Relaxed surfaces of GdZnGe (P63/mmc)

Miller indices refer to the conventional cell with roughly a = 4.2 Å, c = 16.0 Å. A slab's termination, or an adsorbate's site, needn't be the most stable one. Unless it was free, the lattice is the bulk crystal's, which may come from another functional.

A (10-14) slab (16 Gd, 16 Ge and 16 Zn atoms), relaxed in r2SCAN:
48
Lattice="4.2128 0 0 0 21.7029 0 0 0 24.8378" pbc="T T F"
Ge 0 6.686 7.915
Ge 2.106 1.218 8.031
Zn 2.106 11.869 7.951
Zn 0 17.404 8.117
Gd 2.106 4.553 8.365
Gd 0 9.794 8.365
Gd 2.106 15.297 8.438
Gd 0 20.845 8.393
Ge 2.106 18.578 8.617
Zn 0 2.171 8.77
Ge 0 12.976 8.755
Zn 2.106 7.416 8.942
Ge 2.106 9.31 10.538
Zn 0 14.722 10.506
Ge 0 3.729 10.676
Zn 2.106 19.846 10.775
Gd 2.106 12.324 11.049
Gd 0 17.734 11.038
Gd 2.106 1.482 11.103
Gd 0 6.903 11.075
Zn 2.106 4.763 11.371
Ge 0 20.955 11.422
Ge 2.106 15.33 11.609
Zn 0 9.803 11.712
Zn 2.106 17.257 13.128
Ge 0 11.73 13.23
Ge 2.106 6.105 13.417
Zn 0 0.595 13.468
Gd 0 3.876 13.736
Gd 2.106 9.326 13.802
Gd 0 14.737 13.79
Gd 2.106 20.157 13.764
Zn 0 7.214 14.063
Ge 2.106 1.628 14.163
Zn 2.106 12.338 14.334
Ge 0 17.75 14.301
Zn 0 19.644 15.897
Zn 2.106 3.186 16.069
Ge 2.106 14.084 16.084
Ge 0 8.483 16.222
Gd 2.106 6.216 16.446
Gd 0 11.763 16.402
Gd 0 0.804 16.474
Gd 2.106 17.267 16.474
Zn 2.106 9.657 16.722
Ge 0 4.14 16.808
Zn 0 15.192 16.888
Ge 2.106 20.376 16.924

A (11-28) slab (32 Gd, 32 Ge and 32 Zn atoms), relaxed in r2SCAN:
96
Lattice="7.307 0 0 0 23.2682 0 0 0 26.0326" pbc="T T F"
Ge 6.083 2.413 7.856
Ge 1.224 14.048 7.856
Gd 7.251 5.214 8.029
Ge 6.132 8.276 7.992
Zn 1.283 8.389 8.048
Gd 7.273 11.07 8.042
Gd 0.056 16.848 8.029
Ge 1.175 19.91 7.992
Zn 6.024 20.023 8.048
Gd 0.034 22.705 8.042
Zn 1.182 2.564 8.245
Zn 6.125 14.198 8.245
Ge 2.434 0.678 9.233
Ge 4.873 12.312 9.233
Gd 3.741 3.667 9.318
Ge 2.443 6.602 9.35
Zn 4.88 6.644 9.293
Gd 3.76 9.508 9.318
Gd 3.566 15.301 9.318
Ge 4.864 18.237 9.35
Zn 2.427 18.278 9.293
Gd 3.547 21.142 9.318
Zn 4.887 0.955 9.45
Zn 2.42 12.589 9.45
Zn 1.258 4.909 10.677
Ge 1.244 10.823 10.73
Zn 6.049 16.543 10.677
Ge 6.063 22.458 10.73
Gd 7.272 2.176 10.874
Ge 6.093 5.182 10.907
Gd 0.031 7.987 10.869
Gd 0.035 13.81 10.874
Ge 1.214 16.816 10.907
Gd 7.276 19.621 10.869
Zn 6.102 11.129 11.073
Zn 1.205 22.763 11.073
Zn 4.864 3.386 12.069
Zn 2.443 15.02 12.069
Gd 3.656 0.686 12.237
Ge 4.887 9.269 12.17
Gd 3.651 12.32 12.237
Ge 2.42 20.903 12.17
Gd 3.647 6.493 12.265
Gd 3.66 18.127 12.265
Ge 2.435 3.673 12.417
Ge 4.872 15.307 12.417
Zn 2.451 9.617 12.501
Zn 4.856 21.251 12.501
Zn 1.202 1.832 13.532
Zn 6.105 13.466 13.532
Ge 1.219 7.776 13.615
Ge 6.088 19.41 13.615
Gd 0.007 4.956 13.767
Gd 7.304 10.763 13.796
Gd 7.3 16.59 13.767
Gd 0.003 22.397 13.796
Ge 6.073 2.18 13.863
Ge 1.234 13.814 13.863
Zn 6.096 8.063 13.964
Zn 1.211 19.697 13.964
Zn 4.858 0.32 14.959
Zn 2.449 11.954 14.959
Ge 4.867 6.267 15.126
Ge 2.44 17.901 15.126
Gd 3.622 3.462 15.164
Gd 3.689 9.273 15.159
Gd 3.685 15.096 15.164
Gd 3.618 20.907 15.159
Ge 2.409 0.625 15.303
Ge 4.898 12.259 15.303
Zn 2.396 6.54 15.356
Zn 4.911 18.174 15.356
Zn 6.073 10.494 16.583
Zn 1.234 22.129 16.583
Gd 7.201 1.941 16.714
Ge 1.21 4.847 16.683
Zn 6.081 4.805 16.739
Gd 7.22 7.782 16.714
Gd 0.106 13.575 16.714
Zn 1.226 16.439 16.739
Ge 6.097 16.481 16.683
Gd 0.087 19.416 16.714
Ge 1.219 10.771 16.8
Ge 6.088 22.405 16.8
Zn 2.471 8.885 17.787
Zn 4.836 20.519 17.787
Gd 3.688 0.378 17.99
Zn 2.371 3.06 17.984
Ge 4.828 3.173 18.041
Gd 3.71 6.234 18.004
Gd 3.619 12.013 17.99
Zn 4.936 14.694 17.984
Ge 2.479 14.807 18.041
Gd 3.597 17.868 18.004
Ge 4.878 9.036 18.177
Ge 2.429 20.67 18.177

A (10-13) slab (32 Gd, 32 Ge and 32 Zn atoms), relaxed in r2SCAN with the first 38 atoms held:
96
Lattice="8.4345 0 0 -2.1219 19.4249 0 0 0 26.9964" pbc="T T F"
Zn 0.001 7.189 11.331
Zn 4.218 7.189 11.331
Zn -0.001 16.557 11.836
Zn 4.216 16.557 11.836
Gd 2.108 18.622 11.774
Gd 6.326 18.622 11.774
Ge 2.119 1.675 11.99
Ge 6.336 1.675 11.99
Ge 2.107 11.046 12.49
Ge 6.325 11.046 12.49
Gd 0 13.253 12.525
Gd 4.217 13.253 12.525
Ge 2.11 15.461 12.561
Ge 6.327 15.461 12.561
Ge 0.003 5.407 13.061
Ge 4.22 5.407 13.061
Zn 0.001 9.949 13.215
Zn 4.218 9.949 13.215
Gd 2.109 7.884 13.277
Gd 6.326 7.884 13.277
Zn -0.001 19.318 13.719
Zn 4.216 19.318 13.719
Gd 0.009 2.512 14.033
Gd 4.226 2.512 14.033
Zn 2.114 5.132 14.346
Zn 6.331 5.132 14.346
Gd 0.004 16.565 14.788
Gd 4.222 16.565 14.788
Zn 2.112 14.5 14.85
Zn 6.329 14.5 14.85
Ge 2.11 19.042 15.005
Ge 6.327 19.042 15.005
Ge 0.003 8.989 15.505
Ge 4.22 8.989 15.505
Gd 2.113 11.196 15.54
Gd 6.33 11.196 15.54
Ge 0.006 13.403 15.575
Ge 4.223 13.403 15.575
Zn 2.111 4.669 7.886
Zn 6.328 4.669 7.886
Gd -0.003 6.763 8.139
Gd 4.214 6.763 8.139
Zn 2.09 9.639 8.282
Zn 6.307 9.639 8.282
Gd 2.106 1.306 8.825
Gd 6.323 1.306 8.825
Ge 0.004 3.657 8.835
Ge 4.221 3.657 8.835
Zn 2.108 18.629 8.835
Zn 6.325 18.629 8.835
Ge -0.005 13.23 9.52
Ge 4.212 13.23 9.52
Ge 0 17.524 9.506
Ge 4.218 17.524 9.506
Gd 2.106 15.238 9.561
Gd 6.323 15.238 9.561
Zn 2.104 12.008 9.713
Zn 6.321 12.008 9.713
Ge 2.108 7.56 10.077
Ge 6.325 7.56 10.077
Gd -0.006 10.007 10.315
Gd 4.211 10.007 10.315
Zn 0.004 2.088 10.778
Zn 4.221 2.088 10.778
Gd 2.114 4.61 11.025
Gd 6.331 4.61 11.025
Ge 2.114 3.4 16.07
Ge 6.332 3.4 16.07
Gd 0.005 5.809 16.305
Gd 4.222 5.809 16.305
Zn 2.113 7.909 16.281
Zn 6.331 7.909 16.281
Zn 2.112 17.33 16.826
Zn 6.33 17.33 16.826
Zn 0.008 2.82 17.167
Zn 4.225 2.82 17.167
Gd 2.123 0.33 17.265
Gd 6.34 0.33 17.265
Zn 0.004 12.188 17.742
Zn 4.221 12.188 17.742
Gd 2.109 14.561 17.814
Gd 6.326 14.561 17.814
Ge 0.005 16.665 17.912
Ge 4.222 16.665 17.912
Gd 0.004 9.228 18.516
Gd 4.221 9.228 18.516
Ge 2.113 6.959 18.625
Ge 6.331 6.959 18.625
Ge 2.115 11.328 18.602
Ge 6.332 11.328 18.602
Ge 0.011 1.505 19.168
Ge 4.229 1.505 19.168
Zn 0.007 5.85 19.242
Zn 4.224 5.85 19.242
Gd 2.121 3.58 19.262
Gd 6.338 3.58 19.262

A (0001) slab (8 Gd, 8 Ge and 8 Zn atoms), relaxed in r2SCAN with the first 10 atoms held:
24
Lattice="4.2128 0 0 0 7.307 0 0 0 29.7543" pbc="T T F"
Ge 2.106 1.221 13.544
Ge 0 4.875 13.544
Zn 0 2.438 14.042
Zn 2.106 6.091 14.042
Gd 0 0.005 15.713
Gd 2.106 3.658 15.713
Zn 0 2.438 17.383
Zn 2.106 6.091 17.383
Ge 2.106 1.221 17.881
Ge 0 4.875 17.881
Gd 2.106 3.64 7.699
Gd 0 7.294 7.699
Zn 2.106 1.212 9.312
Zn 0 4.866 9.312
Ge 0 2.43 9.82
Ge 2.106 6.084 9.82
Gd 2.106 3.652 11.702
Gd 0 7.306 11.702
Gd 0 0.002 19.824
Gd 2.106 3.656 19.824
Ge 0 2.44 21.462
Ge 2.106 6.094 21.462
Zn 2.106 1.222 21.804
Zn 0 4.875 21.804
